Relaxed structures: P-3m1 Ti2O(0001) on R-3m Y2C(0001)

13 cells of Ti2O(0001) on 9 of Y2C(0001), with [52-70] along [1-210]; the film is strained by +1.9% and +1.9% in the plane and −1.3% along its normal. The learned potential PET-MAD placed the film on the substrate, for up to three pairs of terminations. DFT then relaxed up to 6 Å on each side of the interface, with the rest of the substrate held and the rest of the film rigid, and the same atoms of each slab alone.

The interface (18 C, 39 O, 78 Ti and 36 Y atoms), relaxed in r2SCAN+rVV10:
171
Lattice="10.8306 0 0 -5.4153 9.3795 0 0 0 38.4" pbc="T T F"
Y 0.017 2.097 7.397
Y 3.627 2.097 7.397
Y 7.238 2.097 7.397
Y -1.788 5.223 7.397
Y 1.822 5.223 7.397
Y 5.433 5.223 7.397
Y -3.593 8.35 7.397
Y 0.017 8.35 7.397
Y 3.627 8.35 7.397
C 1.819 1.056 8.691
C 5.43 1.056 8.691
C 9.04 1.056 8.691
C 0.015 4.183 8.691
C 3.625 4.183 8.691
C 7.235 4.183 8.691
C -1.791 7.309 8.691
C 1.82 7.309 8.691
C 5.43 7.309 8.691
Y 0.02 0.013 10.076
Y 3.63 0.013 10.076
Y 7.24 0.013 10.076
Y -1.785 3.139 10.076
Y 1.825 3.139 10.076
Y 5.435 3.139 10.076
Y -3.59 6.266 10.076
Y 0.02 6.266 10.076
Y 3.63 6.266 10.076
Y 1.833 1.015 13.503
Y 5.455 1.016 13.496
Y 9.038 1.051 13.496
Y 3.631 4.118 13.488
Y 7.211 4.148 13.496
Y -0.009 4.151 13.495
Y -1.796 7.277 13.505
Y 1.834 7.298 13.489
Y 5.425 7.284 13.493
C 0.031 0.028 14.787
C 1.811 3.072 14.836
C 5.389 3.062 14.81
C -1.818 3.191 14.83
C 0.015 6.24 14.848
C 3.615 6.23 14.82
C 7.16 6.24 14.804
C -1.745 9.303 14.811
C 1.901 9.366 14.819
Y 1.823 5.16 16.078
Y 3.631 1.952 16.228
Y -0.105 2.071 16.192
Y 5.432 5.094 16.211
Y -1.876 5.288 16.191
Y 3.72 8.319 16.201
Y 0.125 8.408 16.203
Y 7.22 2.105 16.3
Y -3.607 8.345 16.256
O 5.796 0.959 17.81
O 6.789 3.918 17.842
O 8.887 1.638 17.883
O 2.91 0.294 17.975
O 3.797 3.242 18.043
O -3.21 6.77 17.996
O 5.489 8.865 17.966
O 0.913 2.429 18.138
O -1.122 4.576 18.133
O 4.65 6.081 18.081
O -0.384 7.45 18.136
O 2.505 8.149 18.067
O 1.724 5.316 18.233
Ti 7.559 0.472 19.148
Ti 5.472 2.681 19.133
Ti -0.365 1.18 19.211
Ti 2.533 1.95 19.234
Ti 8.414 3.379 19.157
Ti 3.417 4.841 19.235
Ti 6.361 5.567 19.195
Ti 1.303 6.998 19.246
Ti 4.249 7.691 19.242
Ti -3.688 8.444 19.25
Ti -0.805 9.189 19.185
Ti 0.48 4.096 19.258
Ti -1.593 6.294 19.251
Ti 9.217 0.016 21.424
Ti 1.309 0.74 21.446
Ti 4.238 1.473 21.414
Ti 7.144 2.181 21.383
Ti -0.78 2.893 21.44
Ti 5.081 4.341 21.419
Ti -2.846 5.06 21.429
Ti 5.904 7.227 21.444
Ti -2.014 7.967 21.448
Ti 0.893 8.693 21.427
Ti 2.152 3.625 21.471
Ti 0.064 5.793 21.482
Ti 2.985 6.512 21.47
O 2.987 0.267 22.713
O 5.902 0.991 22.701
O 8.8 1.697 22.704
O 0.894 2.417 22.721
O 3.832 3.141 22.712
O 6.736 3.854 22.702
O -1.192 4.577 22.719
O 1.737 5.308 22.731
O 4.659 6.023 22.717
O -3.263 6.747 22.715
O -0.349 7.486 22.721
O 2.562 8.206 22.715
O 5.476 8.915 22.714
Ti 7.566 0.499 23.974
Ti -0.349 1.221 23.974
Ti 2.567 1.942 23.974
Ti 5.483 2.664 23.974
Ti 8.399 3.385 23.974
Ti 0.485 4.107 23.974
Ti 3.401 4.828 23.974
Ti 6.316 5.55 23.974
Ti -1.598 6.271 23.974
Ti 1.318 6.993 23.974
Ti 4.234 7.714 23.974
Ti -3.681 8.436 23.974
Ti -0.765 9.157 23.974
Ti 9.228 0.012 26.183
Ti 1.313 0.733 26.183
Ti 4.229 1.455 26.183
Ti 7.145 2.176 26.183
Ti -0.77 2.898 26.183
Ti 2.146 3.619 26.183
Ti 5.062 4.341 26.183
Ti -2.852 5.062 26.183
Ti 0.064 5.784 26.183
Ti 2.979 6.505 26.183
Ti 5.895 7.227 26.183
Ti -2.019 7.948 26.183
Ti 0.897 8.67 26.183
O 2.977 0.256 27.458
O 5.893 0.978 27.458
O 8.809 1.699 27.458
O 0.894 2.421 27.458
O 3.81 3.142 27.458
O 6.726 3.864 27.458
O -1.188 4.585 27.458
O 1.728 5.307 27.458
O 4.643 6.028 27.458
O -3.271 6.75 27.458
O -0.355 7.471 27.458
O 2.561 8.193 27.458
O 5.476 8.914 27.458
Ti 7.564 0.495 28.716
Ti -0.351 1.216 28.716
Ti 2.565 1.938 28.716
Ti 5.481 2.659 28.716
Ti 8.397 3.381 28.716
Ti 0.482 4.102 28.716
Ti 3.398 4.824 28.716
Ti 6.314 5.545 28.716
Ti -1.601 6.267 28.716
Ti 1.315 6.988 28.716
Ti 4.231 7.71 28.716
Ti -3.683 8.431 28.716
Ti -0.767 9.153 28.716
Ti 9.224 0.014 30.906
Ti 1.309 0.736 30.906
Ti 4.225 1.457 30.906
Ti 7.141 2.179 30.906
Ti -0.774 2.9 30.906
Ti 2.142 3.622 30.906
Ti 5.058 4.343 30.906
Ti -2.856 5.065 30.906
Ti 0.059 5.786 30.906
Ti 2.975 6.508 30.906
Ti 5.891 7.229 30.906
Ti -2.023 7.951 30.906
Ti 0.893 8.672 30.906

The strained slab of P-3m1 Ti2O(0001) alone (39 O and 78 Ti atoms), relaxed in r2SCAN+rVV10:
117
Lattice="10.8306 0 0 -5.4153 9.3795 0 0 0 25.92" pbc="T T F"
O 2.974 0.247 6.676
O 5.89 0.969 6.676
O 8.806 1.69 6.676
O 0.891 2.411 6.676
O 3.807 3.133 6.676
O 6.723 3.854 6.676
O -1.192 4.576 6.676
O 1.724 5.298 6.676
O 4.64 6.019 6.676
O -3.274 6.74 6.676
O -0.359 7.462 6.676
O 2.557 8.184 6.676
O 5.473 8.905 6.676
Ti 7.552 0.491 7.496
Ti -0.362 1.212 7.496
Ti 2.553 1.934 7.496
Ti 5.469 2.655 7.496
Ti 8.385 3.377 7.496
Ti 0.471 4.098 7.496
Ti 3.387 4.82 7.496
Ti 6.303 5.541 7.496
Ti -1.612 6.263 7.496
Ti 1.304 6.984 7.496
Ti 4.22 7.706 7.496
Ti -3.695 8.428 7.496
Ti -0.779 9.149 7.496
Ti 9.221 0.012 9.882
Ti 1.306 0.734 9.882
Ti 4.222 1.455 9.882
Ti 7.138 2.176 9.882
Ti -0.776 2.898 9.882
Ti 2.14 3.619 9.882
Ti 5.056 4.341 9.882
Ti -2.859 5.062 9.882
Ti 0.057 5.784 9.882
Ti 2.973 6.505 9.882
Ti 5.889 7.227 9.882
Ti -2.026 7.948 9.882
Ti 0.89 8.67 9.882
O 2.978 0.252 11.11
O 5.894 0.973 11.11
O 8.81 1.695 11.11
O 0.895 2.416 11.11
O 3.811 3.138 11.11
O 6.727 3.859 11.11
O -1.187 4.581 11.11
O 1.728 5.302 11.11
O 4.644 6.024 11.11
O -3.27 6.745 11.11
O -0.354 7.467 11.11
O 2.562 8.188 11.11
O 5.478 8.91 11.11
Ti 7.565 0.491 12.345
Ti -0.35 1.213 12.345
Ti 2.566 1.934 12.345
Ti 5.482 2.656 12.345
Ti 8.398 3.377 12.345
Ti 0.483 4.099 12.345
Ti 3.399 4.82 12.345
Ti 6.315 5.542 12.345
Ti -1.599 6.263 12.345
Ti 1.317 6.985 12.345
Ti 4.232 7.706 12.345
Ti -3.682 8.428 12.345
Ti -0.766 9.149 12.345
Ti 9.227 0.004 14.555
Ti 1.312 0.726 14.555
Ti 4.228 1.447 14.555
Ti 7.144 2.169 14.555
Ti -0.771 2.89 14.555
Ti 2.145 3.612 14.555
Ti 5.061 4.333 14.555
Ti -2.854 5.055 14.555
Ti 0.062 5.776 14.555
Ti 2.978 6.498 14.555
Ti 5.894 7.219 14.555
Ti -2.021 7.941 14.555
Ti 0.895 8.662 14.555
O 2.976 0.249 15.83
O 5.892 0.97 15.83
O 8.808 1.692 15.83
O 0.893 2.413 15.83
O 3.809 3.135 15.83
O 6.725 3.856 15.83
O -1.19 4.578 15.83
O 1.726 5.299 15.83
O 4.642 6.021 15.83
O -3.272 6.742 15.83
O -0.356 7.464 15.83
O 2.559 8.185 15.83
O 5.475 8.907 15.83
Ti 7.562 0.487 17.087
Ti -0.352 1.208 17.087
Ti 2.564 1.93 17.087
Ti 5.48 2.651 17.087
Ti 8.396 3.373 17.087
Ti 0.481 4.095 17.087
Ti 3.397 4.816 17.087
Ti 6.313 5.537 17.087
Ti -1.602 6.259 17.087
Ti 1.314 6.981 17.087
Ti 4.23 7.702 17.087
Ti -3.685 8.424 17.087
Ti -0.769 9.145 17.087
Ti 9.223 0.007 19.278
Ti 1.308 0.728 19.278
Ti 4.224 1.45 19.278
Ti 7.14 2.171 19.278
Ti -0.775 2.893 19.278
Ti 2.141 3.614 19.278
Ti 5.057 4.336 19.278
Ti -2.858 5.057 19.278
Ti 0.058 5.779 19.278
Ti 2.974 6.5 19.278
Ti 5.89 7.222 19.278
Ti -2.025 7.943 19.278
Ti 0.891 8.665 19.278

The interface (18 C, 39 O, 78 Ti and 36 Y atoms), relaxed in r2SCAN+rVV10:
171
Lattice="10.8306 0 0 -5.4153 9.3795 0 0 0 38.4" pbc="T T F"
Y 0.017 2.097 6.984
Y 3.627 2.097 6.984
Y 7.238 2.097 6.984
Y -1.788 5.223 6.984
Y 1.822 5.223 6.984
Y 5.433 5.223 6.984
Y -3.593 8.35 6.984
Y 0.017 8.35 6.984
Y 3.627 8.35 6.984
C 1.819 1.056 8.278
C 5.43 1.056 8.278
C 9.04 1.056 8.278
C 0.015 4.183 8.278
C 3.625 4.183 8.278
C 7.235 4.183 8.278
C -1.791 7.309 8.278
C 1.82 7.309 8.278
C 5.43 7.309 8.278
Y 0.02 0.013 9.663
Y 3.63 0.013 9.663
Y 7.24 0.013 9.663
Y -1.785 3.139 9.663
Y 1.825 3.139 9.663
Y 5.435 3.139 9.663
Y -3.59 6.266 9.663
Y 0.02 6.266 9.663
Y 3.63 6.266 9.663
Y 1.801 1.028 13.081
Y 5.412 1.032 13.074
Y 9.023 1.042 13.083
Y 0.007 4.158 13.083
Y 3.607 4.155 13.057
Y 7.226 4.161 13.06
Y -1.799 7.283 13.076
Y 1.806 7.293 13.074
Y 5.413 7.292 13.058
C 7.214 0.003 14.394
C -1.795 3.134 14.39
C 1.815 3.1 14.386
C 5.419 3.119 14.36
C 0.016 6.243 14.396
C 3.61 6.238 14.358
C 7.217 6.246 14.362
C -1.812 9.357 14.394
C 5.396 9.369 14.387
Y 5.414 5.202 15.734
Y 0 2.074 15.787
Y 3.615 2.087 15.766
Y 7.208 2.085 15.769
Y -1.82 5.202 15.771
Y 1.818 5.203 15.765
Y -3.614 8.317 15.767
Y 0.001 8.328 15.778
Y 3.616 8.316 15.768
Ti 6.674 0.174 18.695
Ti 9.53 0.906 18.725
Ti 1.62 1.594 18.727
Ti 4.613 2.332 18.739
Ti 7.507 3.109 18.748
Ti -0.435 3.768 18.729
Ti 2.485 4.423 18.749
Ti -2.575 5.994 18.737
Ti 0.358 6.611 18.693
Ti 3.255 7.327 18.738
Ti 6.133 8.123 18.744
Ti -1.731 8.86 18.692
Ti 5.372 5.22 18.769
Ti 0.371 0.414 20.934
Ti 3.295 1.14 20.915
Ti 6.227 1.847 20.918
Ti 9.129 2.569 20.935
Ti 1.202 3.286 20.937
Ti 4.127 4.007 20.936
Ti 7.04 4.741 20.934
Ti -0.89 5.452 20.914
Ti 2.029 6.159 20.916
Ti 4.948 6.899 20.933
Ti -2.969 7.639 20.915
Ti -0.041 8.341 20.881
Ti 2.883 9.054 20.916
O 4.96 0.64 22.203
O 7.873 1.361 22.216
O -0.044 2.089 22.225
O 2.875 2.809 22.221
O 5.792 3.529 22.22
O -2.128 4.256 22.22
O 0.782 4.976 22.215
O 3.702 5.695 22.219
O 6.623 6.423 22.219
O -1.293 7.146 22.202
O 1.616 7.858 22.203
O 4.538 8.581 22.22
O -3.372 9.309 22.214
Ti 6.621 0.161 23.482
Ti 9.536 0.883 23.488
Ti 1.627 1.606 23.488
Ti 4.542 2.325 23.486
Ti 7.455 3.049 23.487
Ti -0.461 3.774 23.488
Ti 2.455 4.493 23.487
Ti 5.372 5.215 23.488
Ti -2.542 5.94 23.485
Ti 0.371 6.66 23.482
Ti 3.286 7.378 23.485
Ti -4.624 8.101 23.487
Ti -1.706 8.822 23.482
Ti 0.371 0.405 25.711
Ti 3.287 1.126 25.711
Ti 6.203 1.848 25.711
Ti 9.118 2.569 25.711
Ti 1.204 3.291 25.711
Ti 4.12 4.012 25.711
Ti 7.036 4.734 25.711
Ti -0.879 5.455 25.711
Ti 2.037 6.177 25.711
Ti 4.953 6.898 25.711
Ti -2.962 7.62 25.711
Ti -0.046 8.341 25.711
Ti 2.87 9.063 25.711
O 4.953 0.646 26.981
O 7.869 1.368 26.981
O -0.045 2.089 26.981
O 2.87 2.811 26.981
O 5.786 3.532 26.981
O -2.128 4.254 26.981
O 0.788 4.975 26.981
O 3.704 5.697 26.981
O 6.62 6.418 26.981
O -1.295 7.14 26.981
O 1.621 7.861 26.981
O 4.537 8.583 26.981
O -3.378 9.304 26.981
Ti 6.623 0.164 28.21
Ti 9.539 0.886 28.21
Ti 1.624 1.607 28.21
Ti 4.54 2.329 28.21
Ti 7.456 3.05 28.21
Ti -0.459 3.772 28.21
Ti 2.457 4.493 28.21
Ti 5.373 5.215 28.21
Ti -2.542 5.936 28.21
Ti 0.374 6.658 28.21
Ti 3.29 7.379 28.21
Ti -4.624 8.101 28.21
Ti -1.708 8.822 28.21
Ti 0.369 0.403 30.554
Ti 3.285 1.124 30.554
Ti 6.201 1.846 30.554
Ti 9.117 2.567 30.554
Ti 1.202 3.289 30.554
Ti 4.118 4.01 30.554
Ti 7.034 4.732 30.554
Ti -0.881 5.453 30.554
Ti 2.035 6.175 30.554
Ti 4.951 6.896 30.554
Ti -2.963 7.618 30.554
Ti -0.048 8.339 30.554
Ti 2.868 9.061 30.554
O 4.95 0.643 31.416
O 7.866 1.365 31.416
O -0.049 2.086 31.416
O 2.867 2.807 31.416
O 5.783 3.529 31.416
O -2.131 4.25 31.416
O 0.785 4.972 31.416
O 3.7 5.694 31.416
O 6.617 6.415 31.416
O -1.298 7.136 31.416
O 1.618 7.858 31.416
O 4.534 8.579 31.416
O -3.381 9.301 31.416

The strained slab of P-3m1 Ti2O(0001) alone (39 O and 78 Ti atoms), relaxed in r2SCAN+rVV10:
117
Lattice="10.8306 0 0 -5.4153 9.3795 0 0 0 25.92" pbc="T T F"
Ti 6.625 0.161 6.61
Ti 9.541 0.883 6.61
Ti 1.626 1.604 6.61
Ti 4.542 2.326 6.61
Ti 7.458 3.047 6.61
Ti -0.457 3.769 6.61
Ti 2.459 4.49 6.61
Ti 5.375 5.212 6.61
Ti -2.54 5.933 6.61
Ti 0.376 6.655 6.61
Ti 3.292 7.376 6.61
Ti -4.622 8.098 6.61
Ti -1.706 8.819 6.61
Ti 0.372 0.401 8.797
Ti 3.288 1.122 8.797
Ti 6.204 1.844 8.797
Ti 9.12 2.565 8.797
Ti 1.205 3.287 8.797
Ti 4.121 4.008 8.797
Ti 7.037 4.73 8.797
Ti -0.878 5.451 8.797
Ti 2.038 6.173 8.797
Ti 4.954 6.894 8.797
Ti -2.961 7.616 8.797
Ti -0.045 8.337 8.797
Ti 2.871 9.059 8.797
O 4.952 0.641 10.085
O 7.868 1.363 10.085
O -0.046 2.084 10.085
O 2.869 2.806 10.085
O 5.785 3.527 10.085
O -2.129 4.249 10.085
O 0.787 4.97 10.085
O 3.703 5.692 10.085
O 6.618 6.413 10.085
O -1.296 7.135 10.085
O 1.62 7.856 10.085
O 4.536 8.578 10.085
O -3.379 9.299 10.085
Ti 6.619 0.161 11.349
Ti 9.534 0.882 11.349
Ti 1.62 1.603 11.349
Ti 4.536 2.325 11.349
Ti 7.452 3.046 11.349
Ti -0.463 3.768 11.349
Ti 2.453 4.489 11.349
Ti 5.369 5.211 11.349
Ti -2.546 5.933 11.349
Ti 0.37 6.654 11.349
Ti 3.286 7.375 11.349
Ti -4.628 8.097 11.349
Ti -1.713 8.819 11.349
Ti 0.371 0.399 13.576
Ti 3.287 1.121 13.576
Ti 6.203 1.842 13.576
Ti 9.118 2.564 13.576
Ti 1.204 3.285 13.576
Ti 4.12 4.007 13.576
Ti 7.036 4.728 13.576
Ti -0.879 5.45 13.576
Ti 2.037 6.171 13.576
Ti 4.953 6.893 13.576
Ti -2.962 7.614 13.576
Ti -0.046 8.336 13.576
Ti 2.87 9.057 13.576
O 4.953 0.641 14.846
O 7.869 1.362 14.846
O -0.045 2.084 14.846
O 2.87 2.805 14.846
O 5.786 3.527 14.846
O -2.128 4.248 14.846
O 0.788 4.97 14.846
O 3.704 5.691 14.846
O 6.62 6.413 14.846
O -1.295 7.134 14.846
O 1.621 7.856 14.846
O 4.537 8.577 14.846
O -3.378 9.299 14.846
Ti 6.623 0.159 16.075
Ti 9.539 0.88 16.075
Ti 1.624 1.602 16.075
Ti 4.54 2.323 16.075
Ti 7.456 3.045 16.075
Ti -0.459 3.766 16.075
Ti 2.457 4.488 16.075
Ti 5.373 5.209 16.075
Ti -2.542 5.931 16.075
Ti 0.374 6.652 16.075
Ti 3.29 7.374 16.075
Ti -4.624 8.095 16.075
Ti -1.708 8.817 16.075
Ti 0.369 0.397 18.419
Ti 3.285 1.119 18.419
Ti 6.201 1.84 18.419
Ti 9.117 2.562 18.419
Ti 1.202 3.283 18.419
Ti 4.118 4.005 18.419
Ti 7.034 4.726 18.419
Ti -0.881 5.447 18.419
Ti 2.035 6.169 18.419
Ti 4.951 6.891 18.419
Ti -2.963 7.612 18.419
Ti -0.048 8.334 18.419
Ti 2.868 9.055 18.419
O 4.95 0.637 19.282
O 7.866 1.359 19.282
O -0.048 2.08 19.282
O 2.867 2.802 19.282
O 5.783 3.523 19.282
O -2.131 4.245 19.282
O 0.785 4.966 19.282
O 3.7 5.688 19.282
O 6.616 6.409 19.282
O -1.298 7.131 19.282
O 1.618 7.852 19.282
O 4.534 8.574 19.282
O -3.381 9.295 19.282
